Relaxed surfaces of Ga3Re2 (I4/mmm)

Miller indices refer to the conventional cell with roughly a = 3.1 Å, c = 14.8 Å. A slab's termination, or an adsorbate's site, needn't be the most stable one. Unless it was free, the lattice is the bulk crystal's, which may come from another functional.

A (001) slab (6 Ga and 4 Re atoms), relaxed in r2SCAN+rVV10:
10
Lattice="3.178 0 0 0 3.178 0 0 0 27.1529" pbc="T T F"
Ga 0 0 7.409
Re 1.589 1.589 8.645
Ga 0 0 10.092
Re 1.589 1.589 11.454
Ga 0 0 12.867
Ga 1.589 1.589 14.286
Re 0 0 15.699
Ga 1.589 1.589 17.061
Re 0 0 18.507
Ga 1.589 1.589 19.744

A (1 1 10) slab (27 Ga and 18 Re atoms), relaxed in r2SCAN+rVV10 with the first 15 atoms held:
45
Lattice="4.4944 0 0 0 13.2657 0 0 0 26.4416" pbc="T T F"
Re 0 0.684 12.014
Ga 0 3.329 12
Re 0 8.659 12.038
Ga 0 11.305 12.026
Ga 0 6.014 12.052
Ga 2.247 1.426 13.195
Ga 2.247 4.111 13.247
Re 2.247 6.756 13.233
Ga 2.247 9.401 13.221
Re 2.247 12.047 13.209
Ga 0 2.208 14.441
Re 0 4.852 14.428
Ga 0 7.498 14.415
Re 0 10.143 14.403
Ga 0 12.788 14.39
Ga 0 0.297 7.5
Re 0 2.924 7.649
Re 2.247 1.755 8.229
Ga 2.247 4.367 8.168
Ga 2.247 12.384 8.266
Ga 0 6.798 9.154
Ga 0 9.258 9.423
Re 0 4.345 9.603
Re 0 11.85 9.594
Ga 0 1.564 9.763
Re 2.247 10.802 10.375
Re 2.247 2.657 10.632
Ga 2.247 5.306 10.769
Ga 2.247 0.043 10.885
Ga 2.247 8.145 10.902
Ga 2.247 10.657 15.539
Ga 2.247 5.494 15.557
Ga 2.247 0.231 15.672
Re 2.247 2.88 15.81
Re 2.247 8 16.067
Ga 0 3.973 16.678
Re 0 1.192 16.838
Re 0 6.952 16.847
Ga 0 9.544 17.019
Ga 0 12.005 17.287
Re 2.247 3.782 18.212
Ga 2.247 6.419 18.176
Ga 2.247 1.17 18.274
Re 0 2.613 18.792
Ga 0 5.239 18.942
